Relaxed structures: TiFe6Sn6

One point defect at a time was put into TiFe6Sn6: Fe vacancy; Sn vacancy (site 1 of 3). The perfect cell has 39 atoms. Its lattice was held, and the atoms relaxed.

TiFe6Sn6 (P6/mmm), spin-polarized, not the ground state, relaxed in r2SCAN:
{"group": "P6/mmm", "cell": {"a": 5.319, "c": 8.936}, "sites": [["Fe", "6i", 0, 0.5, 0.2466], ["Sn", "2c", "1/3", "2/3", 0], ["Sn", "2d", "1/3", "2/3", 0.5], ["Sn", "2e", 0, 0, 0.3249], ["Ti", "1a", 0, 0, 0]]}

TiFe6Sn6 (P6/mmm), spin-polarized, not the ground state, relaxed in PBEsol:
{"group": "P6/mmm", "cell": {"a": 5.25, "c": 8.731}, "sites": [["Fe", "6i", 0, 0.5, 0.2468], ["Sn", "2c", "1/3", "2/3", 0], ["Sn", "2d", "1/3", "2/3", 0.5], ["Sn", "2e", 0, 0, 0.3264], ["Ti", "1a", 0, 0, 0]]}

A neutral Fe vacancy in TiFe6Sn6 (P6/mmm), 39-atom cell, spin-polarized, not the ground state, relaxed in r2SCAN:
{"group": "Cmm2", "cell": {"a": 9.213, "b": 15.957, "c": 8.936}, "sites": [["Fe", "2a", 0, 0, 0.2463], ["Fe", "4c", 0.25, 0.25, 0.2464], ["Fe", "4c", 0.25, 0.25, 0.7538], ["Fe", "4e", 0, 0.3325, 0.7534], ["Fe", "4e", 0, 0.3334, 0.2464], ["Fe", "8f", 0.2418, 0.4159, 0.752], ["Fe", "8f", 0.2493, 0.0822, 0.2451], ["Sn", "2b", 0, 0.5, 0.3242], ["Sn", "2b", 0, 0.5, 0.6712], ["Sn", "4d", 0.1605, 0, 0.9892], ["Sn", "4d", 0.1629, 0, 0.5054], ["Sn", "4e", 0, 0.1606, 0.6836], ["Sn", "4e", 0, 0.1666, 0.3263], ["Sn", "8f", 0.1667, 0.3328, 0.4994], ["Sn", "8f", 0.1674, 0.3339, 0.0004], ["Ti", "2b", 0, 0.5, 0.9985], ["Ti", "4e", 0, 0.1685, 0.005]]}

A neutral Fe vacancy in TiFe6Sn6 (P6/mmm), 39-atom cell, spin-polarized, not the ground state, relaxed in PBEsol:
{"group": "Cmm2", "cell": {"a": 9.093, "b": 15.75, "c": 8.731}, "sites": [["Fe", "2b", 0, 0.5, 0.2457], ["Fe", "4c", 0.25, 0.25, 0.2472], ["Fe", "4c", 0.25, 0.25, 0.7537], ["Fe", "4e", 0, 0.1669, 0.2463], ["Fe", "4e", 0, 0.1685, 0.7531], ["Fe", "8f", 0.2426, 0.0847, 0.7519], ["Fe", "8f", 0.2492, 0.4182, 0.245], ["Sn", "2a", 0, 0, 0.3257], ["Sn", "2a", 0, 0, 0.6718], ["Sn", "4d", 0.1605, 0.5, 0.988], ["Sn", "4d", 0.1632, 0.5, 0.5065], ["Sn", "4e", 0, 0.3335, 0.3283], ["Sn", "4e", 0, 0.3386, 0.6811], ["Sn", "8f", 0.1666, 0.1668, 0.4993], ["Sn", "8f", 0.1675, 0.166, 0.0006], ["Ti", "2a", 0, 0, 0.999], ["Ti", "4e", 0, 0.3312, 0.0046]]}

A neutral Sn vacancy (site 1 of 3) in TiFe6Sn6 (P6/mmm), 39-atom cell, spin-polarized, not the ground state, relaxed in r2SCAN:
{"group": "P-62m", "cell": {"a": 9.213, "c": 8.936}, "sites": [["Fe", "6i", 0, 0.1635, 0.2507], ["Fe", "12l", 0.165, 0.4989, 0.2441], ["Sn", "1b", 0, 0, 0.5], ["Sn", "2c", "1/3", "2/3", 0], ["Sn", "2d", "1/3", "2/3", 0.5], ["Sn", "3f", 0, 0.3015, 0], ["Sn", "3g", 0, 0.3353, 0.5], ["Sn", "6i", 0, 0.6671, 0.321], ["Ti", "3f", 0, 0.6468, 0]]}

A neutral Sn vacancy (site 1 of 3) in TiFe6Sn6 (P6/mmm), 39-atom cell, spin-polarized, not the ground state, relaxed in PBEsol:
{"group": "P-62m", "cell": {"a": 9.093, "c": 8.731}, "sites": [["Fe", "6i", 0, 0.8397, 0.2506], ["Fe", "12l", 0.1639, 0.6655, 0.2433], ["Sn", "1b", 0, 0, 0.5], ["Sn", "2c", "1/3", "2/3", 0], ["Sn", "2d", "1/3", "2/3", 0.5], ["Sn", "3f", 0, 0.6995, 0], ["Sn", "3g", 0, 0.666, 0.5], ["Sn", "6i", 0, 0.3332, 0.3246], ["Ti", "3f", 0, 0.3455, 0]]}
